Relaxed structures from a DFT study of the aqueous cleavage of the Si-H bond of Si(SiH3)3-H (a cluster model of silicon) by HF with H3O⁺; 3 further explicit waters, its parts already together

They can include metastable forms and fragments. Learned potentials proposed many of the starting structures.

The reactants' complex (1 F, 20 H, 4 O and 4 Si atoms, charge +1, singlet), relaxed in B3LYP-D4 in a continuum of water:
29
pbc="F F F"
Si 2.054 -1.194 1.378
Si -0.263 -1.087 1.028
Si -1.199 -3.225 1.267
Si -1.22 0.389 2.581
H -0.536 -0.596 -0.348
F -1.915 0.867 -2.666
O 0.955 2.407 -0.226
O 0.154 -0.565 -3.051
O 2.004 0.519 -1.869
O -1.683 2.139 -0.686
H 2.717 -2.028 0.342
H 2.322 -1.802 2.709
H 2.66 0.163 1.358
H -0.938 -3.743 2.636
H -2.671 -3.187 1.053
H -0.608 -4.174 0.286
H -1.034 -0.147 3.956
H -0.57 1.724 2.51
H -2.677 0.556 2.337
H 0.987 -0.074 -2.52
H -0.715 2.278 -0.487
H 1.277 3.3 -0.433
H 1.196 2.261 0.705
H -0.683 -0.017 -2.903
H 0.002 -1.435 -2.639
H 1.66 1.233 -1.269
H 2.609 0.953 -2.492
H -2.073 3.022 -0.786
H -1.813 1.462 -1.769

The products' complex (1 F, 20 H, 4 O and 4 Si atoms, charge +1, singlet), relaxed in B3LYP-D4 in a continuum of water:
29
pbc="F F F"
Si 2.532 1.885 1.023
Si 0.403 1.894 0.02
Si -1.122 0.609 1.272
Si -0.407 4.064 -0.391
H -2.396 0.3 -2.934
F 0.579 1.159 -1.472
O -1.573 -2.496 -1.201
O 1.806 -2.375 0.279
O -0.579 -3.411 1.204
O 0.679 -1.548 -1.817
H 3.516 2.624 0.192
H 2.993 0.482 1.2
H 2.417 2.534 2.354
H -1.536 1.425 2.443
H -0.491 -0.645 1.752
H -2.316 0.279 0.452
H -0.52 4.76 0.917
H 0.532 4.808 -1.268
H -1.743 4.006 -1.037
H 1.219 -1.842 -0.967
H -1.358 -2.844 -0.3
H -2.322 0.353 -2.178
H -2.25 -1.814 -1.067
H 2.124 -1.653 0.845
H 1.02 -2.756 0.743
H -0.936 -2.98 1.999
H -0.63 -4.363 1.385
H -0.293 -1.888 -1.63
H 0.654 -0.565 -1.818
